Relaxed crystal structures

YInN2 (Pnma), relaxed in HSE06:
{"group": "Pnma", "cell": {"a": 6.689, "b": 4.857, "c": 7.768}, "sites": [["Y", "4c", 0.0948, 0.25, 0.128], ["In", "4c", 0.0779, 0.25, 0.6277], ["N", "4c", 0.4119, 0.25, 0.625], ["N", "4c", 0.4304, 0.25, 0.1179]]}
